Relaxed structures from a DFT study of an adlayer of CN on Si-terminated Mo5Si3(110)

They can include metastable forms and reference structures, such as a clean host or a free molecule. Learned potentials proposed many of the starting structures, and made any amorphous part.

A slab (C10Mo30N10Si24), relaxed in rev-vdW-DF2 with the first 21 atoms held:
74
Lattice="10.0396 0 0 -0.743 10.012 0 0 0 25" pbc="T T F"
Si 9.141 0.834 6
Si 7.344 2.503 6
Si 5.547 4.172 6
Si 3.75 5.84 6
Si 1.953 7.509 6
Si 0.156 9.178 6
Mo 6.842 0.161 7.01
Mo 1.4 1.508 7.01
Mo 3.248 3.498 7.01
Mo 7.846 4.845 7.01
Mo -0.346 6.835 7.01
Mo 4.251 8.183 7.01
Si 4.121 0.834 7.129
Si 0.527 4.172 7.129
Si 6.973 7.509 7.129
Mo 8.93 2.409 8.058
Mo 5.758 2.597 8.058
Mo 5.335 5.746 8.058
Mo 2.164 5.935 8.058
Mo 1.741 9.083 8.058
Mo 8.61 9.272 8.058
Mo 5.025 0.011 9.351
Si 0.751 0.823 9.368
Si 7.478 0.886 9.393
Mo 3.228 1.665 9.361
Mo 1.432 3.352 9.432
Si 3.908 4.206 9.392
Si 7.21 4.159 9.37
Mo -0.36 4.987 9.427
Mo 7.866 6.691 9.449
Si 0.317 7.492 9.352
Si 3.614 7.496 9.387
Mo 6.079 8.339 9.488
Mo 5.767 2.634 10.812
Mo 2.18 5.917 10.811
Mo 1.709 9.062 10.77
Mo 8.488 9.263 10.776
Mo 9.011 2.406 10.867
Mo 5.343 5.828 10.871
Si 4.107 0.816 11.613
Mo 3.275 3.285 11.717
Mo -0.364 6.953 11.706
Mo 6.809 0.302 11.814
Mo 1.363 1.39 11.789
Si 0.433 4.197 11.789
Mo 7.826 4.907 11.754
Mo 4.196 8.327 11.816
Si 6.946 7.561 11.971
C 1.998 4.693 12.633
Si 0.079 9.176 12.778
Si 9.076 0.769 12.888
Si 7.434 2.613 12.883
Si 5.508 4.182 12.864
Si 1.993 7.537 12.937
N 2.478 5.832 13.177
C 8.961 5.581 13.343
Si 4.233 6.31 13.252
C 2.567 2.355 13.409
C 4.849 9.389 13.465
C 7.046 7.585 13.822
N -0.262 6.23 13.947
N 6.186 0.197 14.112
N 1.838 1.656 14.06
C 0.914 8.864 14.468
C 7.923 2.925 14.631
C 5.138 3.558 14.557
C 9.192 0.422 14.688
N 1.899 8.245 14.733
N 7.182 7.528 14.981
C 4.494 6.373 15.064
N 4.829 3.05 15.563
N 8.346 3.303 15.651
N 9.387 0.079 15.787
N 4.437 6.477 16.223

A slab (C10Mo30N10Si24), relaxed in rev-vdW-DF2 with the first 21 atoms held:
74
Lattice="10.0396 0 0 -0.743 10.012 0 0 0 25" pbc="T T F"
Si 9.141 0.834 6
Si 7.344 2.503 6
Si 5.547 4.172 6
Si 3.75 5.84 6
Si 1.953 7.509 6
Si 0.156 9.178 6
Mo 6.842 0.161 7.01
Mo 1.4 1.508 7.01
Mo 3.248 3.498 7.01
Mo 7.846 4.845 7.01
Mo -0.346 6.835 7.01
Mo 4.251 8.183 7.01
Si 4.121 0.834 7.129
Si 0.527 4.172 7.129
Si 6.973 7.509 7.129
Mo 8.93 2.409 8.058
Mo 5.758 2.597 8.058
Mo 5.335 5.746 8.058
Mo 2.164 5.935 8.058
Mo 1.741 9.083 8.058
Mo 8.61 9.272 8.058
Mo 5.021 0.013 9.349
Si 0.761 0.822 9.371
Si 7.47 0.89 9.387
Mo 3.228 1.664 9.367
Mo 1.431 3.354 9.433
Si 3.909 4.204 9.392
Si 7.205 4.158 9.375
Mo -0.362 4.987 9.432
Si 0.312 7.492 9.365
Si 3.619 7.482 9.384
Mo 7.86 6.687 9.454
Mo 6.072 8.335 9.48
Mo 5.765 2.626 10.822
Mo 2.174 5.92 10.811
Mo 1.721 9.054 10.77
Mo 8.503 9.268 10.757
Mo 9.013 2.406 10.854
Mo 5.337 5.812 10.874
Si 4.113 0.814 11.624
Mo 3.28 3.291 11.721
Mo -0.388 6.953 11.732
Mo 6.821 0.281 11.803
Mo 1.371 1.368 11.813
Si 0.438 4.188 11.785
Mo 7.831 4.887 11.765
Mo 4.188 8.32 11.793
Si 6.936 7.556 11.959
C 2.003 4.704 12.623
Si 0.078 9.155 12.747
Si 9.089 0.739 12.875
Si 7.445 2.589 12.884
Si 5.52 4.189 12.877
Si 1.878 7.538 12.979
N 2.463 5.846 13.173
Si 4.208 6.326 13.256
C 2.547 2.39 13.421
C 8.961 5.561 13.368
C 4.846 9.372 13.449
C 7.005 7.529 13.809
N -0.251 6.189 13.978
N 6.2 0.168 14.095
N 1.782 1.732 14.07
C 9.3 0.211 14.623
C 7.972 2.812 14.631
C 5.18 3.575 14.576
C 1.774 8.396 14.612
N 7.091 7.404 14.968
C 4.422 6.386 15.074
N 4.904 3.074 15.595
N 1.817 9.03 15.595
N 8.447 3.097 15.659
N 8.761 9.812 15.7
N 4.3 6.488 16.229

A slab (C10Mo30N10Si24), relaxed in rev-vdW-DF2 with the first 21 atoms held:
74
Lattice="10.0396 0 0 -0.743 10.012 0 0 0 25" pbc="T T F"
Si 9.141 0.834 6
Si 7.344 2.503 6
Si 5.547 4.172 6
Si 3.75 5.84 6
Si 1.953 7.509 6
Si 0.156 9.178 6
Mo 6.842 0.161 7.01
Mo 1.4 1.508 7.01
Mo 3.248 3.498 7.01
Mo 7.846 4.845 7.01
Mo -0.346 6.835 7.01
Mo 4.251 8.183 7.01
Si 4.121 0.834 7.129
Si 0.527 4.172 7.129
Si 6.973 7.509 7.129
Mo 8.93 2.409 8.058
Mo 5.758 2.597 8.058
Mo 5.335 5.746 8.058
Mo 2.164 5.935 8.058
Mo 1.741 9.083 8.058
Mo 8.61 9.272 8.058
Si 3.654 7.534 9.347
Mo 5 0.022 9.418
Si 0.789 0.814 9.376
Si 7.419 0.878 9.373
Si 3.877 4.192 9.411
Si 7.22 4.167 9.421
Mo 9.658 4.985 9.418
Si 0.246 7.5 9.419
Mo 6.082 8.367 9.381
Mo 3.213 1.663 9.463
Mo 1.399 3.351 9.468
Mo 7.83 6.691 9.533
Mo 9.016 2.19 10.717
Mo 5.66 2.726 10.75
Mo 2.256 5.986 10.663
Mo 8.58 9.265 10.737
Mo 5.345 5.835 10.824
Mo 1.728 9.031 10.786
Mo 6.867 0.185 11.843
Si 4.092 0.678 11.76
Si 0.566 4.402 11.754
Si 6.905 7.669 11.797
Mo 4.269 8.146 11.8
Mo 1.509 1.401 11.873
Mo 3.08 3.584 11.876
Mo 7.856 4.458 11.904
Mo -0.219 6.851 11.969
C 5.31 1.75 12.703
C 9.399 3.278 12.684
Si 0.161 9.169 12.738
N 4.856 3.059 12.765
Si 3.652 5.857 12.777
N 9.796 2.012 12.874
Si 2.006 7.55 12.984
Si 8.939 0.473 13.145
Si 7.189 2.337 13.13
Si 5.733 4.565 13.115
C 7.983 6.045 13.084
N 7.819 7.238 13.387
C 5.383 9.171 13.479
C 2.254 2.318 13.559
C 0.431 6.043 13.806
N 4.743 8.428 14.163
N 2.643 3.202 14.26
C 1.917 8.48 14.594
N 8.375 9.986 14.796
C 5.505 5.14 14.851
N 0.71 5.572 14.852
C 7.232 2.394 14.968
N 1.854 9.172 15.534
N 5.373 5.622 15.905
C 8.431 9.511 15.888
N 7.24 2.489 16.13

A slab (C11Mo30N11Si24), relaxed in rev-vdW-DF2 with the first 21 atoms held:
76
Lattice="10.0396 0 0 -0.743 10.012 0 0 0 25" pbc="T T F"
Si 9.141 0.834 6
Si 7.344 2.503 6
Si 5.547 4.172 6
Si 3.75 5.84 6
Si 1.953 7.509 6
Si 0.156 9.178 6
Mo 6.842 0.161 7.01
Mo 1.4 1.508 7.01
Mo 3.248 3.498 7.01
Mo 7.846 4.845 7.01
Mo -0.346 6.835 7.01
Mo 4.251 8.183 7.01
Si 4.121 0.834 7.129
Si 0.527 4.172 7.129
Si 6.973 7.509 7.129
Mo 8.93 2.409 8.058
Mo 5.758 2.597 8.058
Mo 5.335 5.746 8.058
Mo 2.164 5.935 8.058
Mo 1.741 9.083 8.058
Mo 8.61 9.272 8.058
Mo 4.989 0.013 9.416
Si 0.796 0.821 9.364
Si 7.404 0.875 9.362
Mo 3.225 1.679 9.443
Si 3.883 4.215 9.417
Si 7.204 4.178 9.407
Mo 9.655 4.979 9.412
Si 0.277 7.471 9.413
Si 3.642 7.511 9.36
Mo 6.079 8.364 9.381
Mo 1.406 3.358 9.456
Mo 7.833 6.695 9.531
Mo 9.006 2.166 10.699
Mo 5.655 2.741 10.748
Mo 2.267 5.956 10.749
Mo 8.576 9.261 10.717
Mo 1.712 9.061 10.758
Mo 5.361 5.834 10.89
Si 4.074 0.71 11.739
Si 0.581 4.379 11.742
Mo 6.858 0.193 11.837
Si 6.877 7.688 11.795
Mo 4.243 8.156 11.803
Mo 1.496 1.418 11.854
Mo 3.122 3.575 11.87
Mo 7.903 4.462 11.85
Mo -0.226 6.868 11.946
C 5.324 1.746 12.669
C 9.401 3.261 12.673
Si 0.149 9.183 12.72
N 4.914 3.066 12.8
N 9.79 1.998 12.882
Si 3.694 5.852 12.931
Si 1.988 7.634 12.906
C 7.983 6.055 13.028
Si 8.931 0.45 13.135
Si 7.242 2.349 13.067
Si 5.844 4.549 13.154
N 7.812 7.24 13.352
C 2.266 2.303 13.534
C 5.356 9.199 13.464
C 0.28 6.009 13.8
N 4.673 8.481 14.135
N 2.681 3.191 14.213
C 1.837 8.529 14.532
C 3.393 5.934 14.74
N 0.369 5.442 14.828
N 8.397 9.929 14.768
C 7.258 2.291 14.904
C 6.048 5.036 14.915
N 1.715 9.223 15.467
C 8.456 9.418 15.845
N 6.396 5.476 15.937
N 3.153 6.016 15.879
N 7.207 2.171 16.064

A slab (C11Mo30N11Si24), relaxed in rev-vdW-DF2 with the first 21 atoms held:
76
Lattice="10.0396 0 0 -0.743 10.012 0 0 0 25" pbc="T T F"
Si 9.141 0.834 6
Si 7.344 2.503 6
Si 5.547 4.172 6
Si 3.75 5.84 6
Si 1.953 7.509 6
Si 0.156 9.178 6
Mo 6.842 0.161 7.01
Mo 1.4 1.508 7.01
Mo 3.248 3.498 7.01
Mo 7.846 4.845 7.01
Mo -0.346 6.835 7.01
Mo 4.251 8.183 7.01
Si 4.121 0.834 7.129
Si 0.527 4.172 7.129
Si 6.973 7.509 7.129
Mo 8.93 2.409 8.058
Mo 5.758 2.597 8.058
Mo 5.335 5.746 8.058
Mo 2.164 5.935 8.058
Mo 1.741 9.083 8.058
Mo 8.61 9.272 8.058
Si 0.732 0.85 9.338
Si 0.332 7.496 9.336
Si 7.466 0.804 9.408
Mo 3.233 1.691 9.366
Mo 1.402 3.334 9.449
Si 3.865 4.228 9.412
Si 7.263 4.231 9.44
Mo 7.892 6.711 9.433
Si 3.611 7.422 9.382
Mo 6.054 8.304 9.387
Mo 4.261 9.995 9.36
Mo -0.321 5.022 9.525
Mo 5.785 2.602 10.637
Mo 1.721 9.114 10.712
Mo 8.82 2.408 10.791
Mo 8.631 9.358 10.821
Mo 5.45 5.686 10.869
Mo 2.249 5.887 10.964
Si 4.136 0.848 11.647
Mo 1.465 1.374 11.709
Si 6.99 7.774 11.672
Mo 4.099 8.295 11.662
Mo 3.243 3.39 11.822
Si 0.614 3.969 11.802
Mo -0.271 7.074 11.751
Mo 6.7 0.151 11.879
Mo 8.042 5.075 11.927
N 6.621 6.368 12.622
N 9.194 3.555 12.68
Si 5.436 3.839 12.839
Si 2.007 7.544 12.8
N 1.805 4.681 12.872
C 2.99 5.272 12.944
Si 0.286 9.267 12.94
Si 9.02 0.667 13.018
C 8.566 2.448 13.143
C 5.588 5.66 13.125
C 2.426 2.028 13.439
N 5.223 8.897 13.434
Si 6.783 2.094 13.536
N 9.161 6.225 13.503
C 4.568 7.994 13.93
N 3.237 2.569 14.14
Si 4.157 6.178 14.164
C 8.617 5.614 14.386
C 1.885 7.07 14.601
C 8.06 9.71 14.594
C 0.813 9.571 14.689
C 6.458 1.842 15.327
N 7.755 8.946 15.425
N 4.364 5.536 15.728
N 1.715 6.662 15.685
N 1.234 9.908 15.725
N 6.181 1.658 16.445
C 4.617 5.054 16.786

A slab (C11Mo30N11Si24), relaxed in rev-vdW-DF2 with the first 21 atoms held:
76
Lattice="10.0396 0 0 -0.743 10.012 0 0 0 25" pbc="T T F"
Si 9.141 0.834 6
Si 7.344 2.503 6
Si 5.547 4.172 6
Si 3.75 5.84 6
Si 1.953 7.509 6
Si 0.156 9.178 6
Mo 6.842 0.161 7.01
Mo 1.4 1.508 7.01
Mo 3.248 3.498 7.01
Mo 7.846 4.845 7.01
Mo -0.346 6.835 7.01
Mo 4.251 8.183 7.01
Si 4.121 0.834 7.129
Si 0.527 4.172 7.129
Si 6.973 7.509 7.129
Mo 8.93 2.409 8.058
Mo 5.758 2.597 8.058
Mo 5.335 5.746 8.058
Mo 2.164 5.935 8.058
Mo 1.741 9.083 8.058
Mo 8.61 9.272 8.058
Si 0.754 0.852 9.314
Si 0.339 7.505 9.348
Si 7.457 0.847 9.392
Mo 3.227 1.672 9.391
Si 3.866 4.186 9.409
Si 7.26 4.184 9.443
Mo 7.899 6.694 9.397
Si 3.61 7.455 9.402
Mo 6.08 8.326 9.37
Mo 4.274 10.005 9.387
Mo 1.395 3.327 9.456
Mo -0.325 5.021 9.501
Mo 5.43 5.738 10.739
Mo 1.773 9.081 10.748
Mo 8.808 2.433 10.803
Mo 5.714 2.645 10.794
Mo 8.666 9.395 10.765
Mo 2.229 5.847 10.934
Si 7.094 7.799 11.617
Si 4.128 0.802 11.654
Mo 1.437 1.358 11.705
Mo 6.694 0.079 11.801
Si 0.585 4 11.797
Mo -0.32 7.033 11.75
Mo 4.157 8.079 11.819
Mo 3.199 3.365 11.882
Mo 7.928 5.101 11.952
N 6.526 6.483 12.571
N 9.162 3.605 12.669
C 5.246 6.085 12.843
Si 1.907 7.524 12.757
Si 5.299 4.126 12.921
N 1.763 4.675 12.918
Si 0.228 9.251 12.902
Si 8.985 0.688 12.994
C 2.918 5.281 13.024
C 8.576 2.478 13.136
Si 6.772 2.15 13.189
C 2.286 2.013 13.472
N 9.071 6.241 13.52
N 5.271 9.041 13.494
C 4.671 8.21 14.136
N 3.047 2.576 14.205
Si 4.03 6.406 14.275
C 8.45 5.659 14.373
C 1.939 7.3 14.638
C 7.996 9.769 14.59
C 0.697 9.46 14.696
C 6.136 1.834 14.897
C 5.232 4.353 14.921
N 4.806 5.296 15.509
N 2.627 6.87 15.507
N 7.671 9.071 15.469
N 1.045 9.736 15.778
N 5.776 1.479 15.95

A slab (C11Mo30N11Si24), relaxed in rev-vdW-DF2 with the first 21 atoms held:
76
Lattice="10.0396 0 0 -0.743 10.012 0 0 0 25" pbc="T T F"
Si 9.141 0.834 6
Si 7.344 2.503 6
Si 5.547 4.172 6
Si 3.75 5.84 6
Si 1.953 7.509 6
Si 0.156 9.178 6
Mo 6.842 0.161 7.01
Mo 1.4 1.508 7.01
Mo 3.248 3.498 7.01
Mo 7.846 4.845 7.01
Mo -0.346 6.835 7.01
Mo 4.251 8.183 7.01
Si 4.121 0.834 7.129
Si 0.527 4.172 7.129
Si 6.973 7.509 7.129
Mo 8.93 2.409 8.058
Mo 5.758 2.597 8.058
Mo 5.335 5.746 8.058
Mo 2.164 5.935 8.058
Mo 1.741 9.083 8.058
Mo 8.61 9.272 8.058
Si 7.389 0.886 9.323
Mo 6.085 8.357 9.347
Mo 5.004 0.024 9.437
Si 0.799 0.833 9.351
Si 3.887 4.216 9.419
Si 7.197 4.164 9.425
Si 0.293 7.465 9.432
Si 3.651 7.516 9.35
Mo 3.231 1.695 9.461
Mo 1.392 3.371 9.472
Mo 9.66 4.963 9.455
Mo 7.849 6.687 9.531
Mo 8.985 2.134 10.66
Mo 2.236 6.004 10.73
Mo 1.746 9.131 10.744
Mo 8.628 9.229 10.691
Mo 5.661 2.709 10.801
Mo 5.357 5.836 10.863
Mo 6.993 0.109 11.733
Si 4.129 0.769 11.805
Mo 1.474 1.449 11.833
Mo 3.033 3.629 11.84
Si 6.908 7.646 11.767
Mo 4.296 8.22 11.761
Mo 7.89 4.417 11.87
Si 0.587 4.458 11.995
Mo -0.237 6.906 11.977
C 9.295 3.19 12.64
Si 0.172 9.207 12.714
N 4.795 3.195 12.772
Si 2.061 7.742 12.835
C 5.202 1.884 12.903
N 9.746 1.965 12.856
Si 3.69 5.921 12.883
C 7.949 6.025 13
Si 5.819 4.599 13.146
Si 8.937 0.411 13.156
Si 7.057 2.19 13.189
N 7.832 7.213 13.346
C 5.406 9.248 13.411
C 2.218 2.33 13.528
C 0.467 5.393 13.676
N 4.741 8.538 14.11
N 2.585 3.214 14.238
N 0.249 6.315 14.391
C 1.886 8.642 14.459
C 3.349 5.984 14.688
N 8.391 9.879 14.785
C 5.994 5.05 14.919
C 7.43 2.29 14.986
N 1.78 9.348 15.388
N 3.03 6.042 15.809
C 8.462 9.344 15.85
N 6.309 5.432 15.975
N 7.673 2.392 16.121

A slab (C12Mo30N12Si24), relaxed in rev-vdW-DF2 with the first 21 atoms held:
78
Lattice="10.0396 0 0 -0.743 10.012 0 0 0 25" pbc="T T F"
Si 9.141 0.834 6
Si 7.344 2.503 6
Si 5.547 4.172 6
Si 3.75 5.84 6
Si 1.953 7.509 6
Si 0.156 9.178 6
Mo 6.842 0.161 7.01
Mo 1.4 1.508 7.01
Mo 3.248 3.498 7.01
Mo 7.846 4.845 7.01
Mo -0.346 6.835 7.01
Mo 4.251 8.183 7.01
Si 4.121 0.834 7.129
Si 0.527 4.172 7.129
Si 6.973 7.509 7.129
Mo 8.93 2.409 8.058
Mo 5.758 2.597 8.058
Mo 5.335 5.746 8.058
Mo 2.164 5.935 8.058
Mo 1.741 9.083 8.058
Mo 8.61 9.272 8.058
Si 3.672 7.546 9.325
Si 0.752 0.782 9.354
Si 7.429 0.822 9.39
Mo 3.246 1.67 9.439
Mo 1.414 3.34 9.419
Si 3.838 4.24 9.395
Si 7.223 4.168 9.398
Mo -0.367 4.989 9.404
Mo 7.853 6.663 9.383
Si 0.277 7.533 9.412
Mo 6.09 8.336 9.415
Mo 4.984 0.021 9.485
Mo 5.671 2.734 10.736
Mo 2.181 6.163 10.656
Mo 8.819 2.343 10.755
Mo 8.66 9.124 10.837
Mo 5.272 5.798 10.916
Mo 1.65 9.189 10.966
Si 7.04 7.375 11.636
Mo 1.24 1.576 11.66
Si 0.312 4.061 11.694
Mo 4.375 8.211 11.737
Mo 3.077 3.656 11.792
Mo 7.02 0.219 11.857
Si 4.012 1.079 11.881
Mo 7.779 4.744 11.916
Mo -0.26 6.726 11.954
C 1.528 5.179 12.521
C 5.634 1.667 12.598
N 2.998 9.495 12.646
Si 9.308 0.534 12.83
Si 5.561 4.109 12.844
C -0.541 8.605 12.798
C 2.65 2.259 13.157
Si 3.938 6.128 13.181
Si 7.874 2.63 13.261
Si 1.704 7.242 13.392
N 5.505 8.787 13.361
C 1.984 9.057 13.408
N 2.512 5.01 13.459
N 6.482 1.575 13.602
C 8.797 5.925 13.588
N 1.809 1.609 13.852
N -0.635 9.377 13.928
C 6.35 9.125 14.162
N 8.056 5.272 14.266
Si 1.625 0.021 14.537
C 5.122 3.664 14.582
C 8.918 2.354 14.772
C 4.641 6.404 14.864
C 1.35 6.804 15.152
N 9.639 2.066 15.644
N 4.768 3.272 15.623
N 5.102 6.761 15.873
N 1.003 6.619 16.25
C 1.211 9.993 16.314
N 1.528 9.986 17.433

A slab (C12Mo30N12Si24), relaxed in rev-vdW-DF2 with the first 21 atoms held:
78
Lattice="10.0396 0 0 -0.743 10.012 0 0 0 25" pbc="T T F"
Si 9.141 0.834 6
Si 7.344 2.503 6
Si 5.547 4.172 6
Si 3.75 5.84 6
Si 1.953 7.509 6
Si 0.156 9.178 6
Mo 6.842 0.161 7.01
Mo 1.4 1.508 7.01
Mo 3.248 3.498 7.01
Mo 7.846 4.845 7.01
Mo -0.346 6.835 7.01
Mo 4.251 8.183 7.01
Si 4.121 0.834 7.129
Si 0.527 4.172 7.129
Si 6.973 7.509 7.129
Mo 8.93 2.409 8.058
Mo 5.758 2.597 8.058
Mo 5.335 5.746 8.058
Mo 2.164 5.935 8.058
Mo 1.741 9.083 8.058
Mo 8.61 9.272 8.058
Si 0.732 0.83 9.328
Si 0.33 7.484 9.344
Mo 5.056 0.035 9.361
Si 7.471 0.847 9.356
Mo 3.216 1.655 9.361
Mo 1.389 3.309 9.416
Si 3.883 4.184 9.406
Si 3.607 7.485 9.379
Si 7.177 4.185 9.473
Mo -0.365 4.988 9.46
Mo 7.861 6.689 9.464
Mo 6.1 8.334 9.462
Mo 5.406 5.897 10.741
Mo 8.758 2.42 10.756
Mo 2.183 5.776 10.825
Mo 1.829 8.977 10.78
Mo 8.587 9.313 10.763
Mo 5.599 2.878 11.054
Si 4.164 0.823 11.581
Mo 1.362 1.257 11.717
Si 0.464 3.928 11.705
Mo -0.334 7.077 11.699
Mo 4.183 8.214 11.738
Mo 6.873 0.146 11.789
Mo 3.054 3.235 11.771
Mo 7.874 5.245 11.937
N 9.004 3.682 12.597
N 6.444 6.599 12.557
Si 7.37 8.108 12.685
N 1.696 4.521 12.768
C 5.076 6.424 12.845
C 2.811 5.227 12.891
Si 1.954 7.171 12.899
Si 0.386 9.18 12.923
Si 4.719 4.542 13.042
Si 9.202 0.932 13.084
C 8.42 2.609 13.136
Si 6.617 2.209 13.235
C 5.249 9.419 13.373
C 2.256 1.957 13.457
N 9.189 5.997 13.524
C 0.273 6.291 13.869
N 3.042 2.578 14.114
Si 3.906 7.174 14.186
N 4.531 8.807 14.162
N 7.549 8.042 14.425
C 5.665 4.516 14.639
C 0.941 9.039 14.684
C 9.308 0.665 14.909
C 6.006 1.804 14.917
N 6.532 4.705 15.401
C 7.44 7.8 15.585
N 1.488 8.889 15.707
N 5.597 1.384 15.925
C 3.756 6.502 15.865
N 9.375 0.793 16.067
N 3.527 6.002 16.892

A slab (C12Mo30N12Si24), relaxed in rev-vdW-DF2 with the first 21 atoms held:
78
Lattice="10.0396 0 0 -0.743 10.012 0 0 0 25" pbc="T T F"
Si 9.141 0.834 6
Si 7.344 2.503 6
Si 5.547 4.172 6
Si 3.75 5.84 6
Si 1.953 7.509 6
Si 0.156 9.178 6
Mo 6.842 0.161 7.01
Mo 1.4 1.508 7.01
Mo 3.248 3.498 7.01
Mo 7.846 4.845 7.01
Mo -0.346 6.835 7.01
Mo 4.251 8.183 7.01
Si 4.121 0.834 7.129
Si 0.527 4.172 7.129
Si 6.973 7.509 7.129
Mo 8.93 2.409 8.058
Mo 5.758 2.597 8.058
Mo 5.335 5.746 8.058
Mo 2.164 5.935 8.058
Mo 1.741 9.083 8.058
Mo 8.61 9.272 8.058
Si 0.709 0.83 9.345
Mo 5.044 0.002 9.39
Si 7.45 0.849 9.411
Mo 3.223 1.655 9.37
Mo 1.4 3.307 9.435
Si 3.884 4.169 9.404
Si 7.247 4.162 9.43
Si 0.323 7.505 9.362
Si 3.611 7.487 9.379
Mo -0.333 5.011 9.457
Mo 7.889 6.702 9.457
Mo 6.121 8.336 9.46
Mo 5.449 5.865 10.665
Mo 1.782 9.045 10.738
Mo 8.846 2.38 10.754
Mo 2.224 5.814 10.831
Mo 8.581 9.294 10.838
Mo 5.674 2.743 10.89
Si 4.152 0.81 11.624
Mo 1.427 1.298 11.725
Si 0.556 4.015 11.727
Mo 3.13 3.306 11.824
Mo -0.316 7.043 11.781
Mo 4.189 8.131 11.787
Mo 6.761 0.138 11.903
Mo 7.87 5.175 11.864
N 9.088 3.657 12.511
N 6.491 6.585 12.492
C 5.157 6.281 12.731
Si 1.983 7.438 12.676
Si 7.345 8.12 12.707
N 1.755 4.646 12.841
Si 5.105 4.312 12.875
C 2.887 5.295 12.933
Si 0.379 9.19 12.966
Si 9.255 0.912 13.09
C 8.508 2.587 13.069
Si 6.722 2.226 13.237
C 2.282 2.008 13.471
N 9.138 6.07 13.48
C 5.175 9.221 13.496
N 3.062 2.597 14.162
Si 3.894 6.681 14.167
N 4.508 8.444 14.174
C 8.491 5.418 14.263
N 7.496 8.083 14.451
C 1.021 9.333 14.689
C 5.217 4.707 14.767
C 9.273 0.691 14.925
C 6.152 2.245 14.986
N 4.954 5.648 15.433
C 2.486 6.674 15.37
C 7.422 7.906 15.624
N 1.63 9.531 15.665
N 1.532 6.382 15.978
N 9.225 0.865 16.078
N 5.794 2.239 16.098

A slab (C12Mo30N12Si24), relaxed in rev-vdW-DF2 with the first 21 atoms held:
78
Lattice="10.0396 0 0 -0.743 10.012 0 0 0 25" pbc="T T F"
Si 9.141 0.834 6
Si 7.344 2.503 6
Si 5.547 4.172 6
Si 3.75 5.84 6
Si 1.953 7.509 6
Si 0.156 9.178 6
Mo 6.842 0.161 7.01
Mo 1.4 1.508 7.01
Mo 3.248 3.498 7.01
Mo 7.846 4.845 7.01
Mo -0.346 6.835 7.01
Mo 4.251 8.183 7.01
Si 4.121 0.834 7.129
Si 0.527 4.172 7.129
Si 6.973 7.509 7.129
Mo 8.93 2.409 8.058
Mo 5.758 2.597 8.058
Mo 5.335 5.746 8.058
Mo 2.164 5.935 8.058
Mo 1.741 9.083 8.058
Mo 8.61 9.272 8.058
Mo 7.873 6.683 9.325
Mo 6.097 8.373 9.327
Mo 5.006 0.017 9.446
Si 0.781 0.837 9.385
Si 7.468 0.884 9.397
Mo 3.22 1.676 9.412
Si 7.212 4.103 9.408
Si 3.913 4.158 9.394
Mo 9.656 4.994 9.415
Si 0.333 7.534 9.396
Si 3.614 7.545 9.356
Mo 1.418 3.359 9.454
Mo 2.24 5.984 10.719
Mo 5.321 5.783 10.765
Mo 8.71 9.235 10.772
Mo 8.925 2.386 10.884
Mo 5.75 2.591 10.99
Mo 1.797 9.082 10.99
Si 7.018 7.529 11.538
Si 3.929 0.94 11.727
Si 0.356 4.145 11.722
Mo 6.99 0.055 11.769
Mo 1.348 1.533 11.842
Mo 3.165 3.603 11.825
Mo 7.696 4.97 11.774
Mo -0.302 6.784 11.77
Mo 4.299 8.145 11.766
C 1.223 5.593 12.626
C 5.38 1.188 12.772
Si 9.159 0.802 12.899
Si 5.502 4.293 12.896
N 2.526 5.349 12.865
Si 0.149 9.032 12.93
N 6.511 1.762 12.99
Si 7.833 2.99 13.196
Si 4.008 6.235 13.234
C 5.504 8.619 13.343
C 8.545 6.347 13.398
C 2.422 2.599 13.492
Si 2.58 8.545 13.546
N 6.422 8.995 14.011
N 1.687 1.864 14.098
N 7.646 5.907 14.052
C 8.849 3.549 14.629
C 5.582 3.692 14.639
C 8.761 0.956 14.697
C -0.226 8.904 14.72
C 1.978 7.285 14.775
C 3.029 9.824 14.79
C 4.594 6.336 14.975
N -0.285 3.987 15.225
N 4.113 0.539 15.636
N 1.698 6.494 15.586
N 5.706 3.247 15.712
N 8.363 1.087 15.787
N -0.466 8.732 15.848
N 5.075 6.587 16.008

A slab (C14Mo30N14Si24), relaxed in rev-vdW-DF2 with the first 21 atoms held:
82
Lattice="10.0396 0 0 -0.743 10.012 0 0 0 25" pbc="T T F"
Si 9.141 0.834 6
Si 7.344 2.503 6
Si 5.547 4.172 6
Si 3.75 5.84 6
Si 1.953 7.509 6
Si 0.156 9.178 6
Mo 6.842 0.161 7.01
Mo 1.4 1.508 7.01
Mo 3.248 3.498 7.01
Mo 7.846 4.845 7.01
Mo -0.346 6.835 7.01
Mo 4.251 8.183 7.01
Si 4.121 0.834 7.129
Si 0.527 4.172 7.129
Si 6.973 7.509 7.129
Mo 8.93 2.409 8.058
Mo 5.758 2.597 8.058
Mo 5.335 5.746 8.058
Mo 2.164 5.935 8.058
Mo 1.741 9.083 8.058
Mo 8.61 9.272 8.058
Si 3.828 4.148 9.235
Mo 5.042 0.003 9.348
Si 7.517 0.797 9.323
Mo 3.224 1.602 9.39
Si 7.248 4.262 9.41
Si 0.283 7.502 9.44
Si 3.594 7.491 9.389
Si 0.785 0.784 9.48
Mo 1.371 3.287 9.478
Mo -0.373 5.01 9.451
Mo 7.858 6.759 9.505
Mo 6.103 8.347 9.513
Mo 5.78 2.631 10.519
Mo 8.964 2.262 10.747
Mo 5.158 5.73 10.664
Mo 2.132 5.76 10.815
Mo 1.795 8.981 10.823
Mo 8.691 9.307 10.947
Mo 3.464 3.558 11.522
Si 4.231 0.654 11.647
Mo 6.876 0.353 11.768
Si 0.053 4.317 11.785
Mo 4.259 8.096 11.776
Mo 7.388 5.089 11.922
Mo -0.373 6.873 11.933
Mo 1.655 1.436 12.067
N 8.631 3.49 12.435
N 5.949 6.725 12.386
N 1.639 4.191 12.488
Si 7.226 8.014 12.486
C 3.558 1.892 12.923
C 2.581 5.026 12.937
C 8.161 2.298 12.994
Si 2.087 6.975 12.987
Si 0.468 9.092 12.959
Si 9.378 0.925 13.165
C 4.815 6.486 13.218
C 5.12 9.666 13.289
N 4.475 2.768 13.402
Si 6.354 2.508 13.633
Si 4.447 4.674 13.666
N 6.353 4.33 13.762
N -0.326 5.916 13.939
C 1.047 2.101 13.98
N 4.263 9.11 13.987
C 8.647 5.356 14.058
C 7.275 5.265 14.304
N 7.131 7.761 14.407
Si 3.805 7.521 14.509
C 6.965 6.608 14.68
C 0.971 9.08 14.744
C 9.096 0.225 14.849
N 0.802 2.672 14.98
C 6.258 1.803 15.323
C 3.969 4.597 15.449
N 1.533 9.017 15.766
N 8.185 9.885 15.947
C 4.207 7.487 16.291
N 6.08 1.378 16.392
N 3.579 4.435 16.535
N 4.631 7.533 17.375
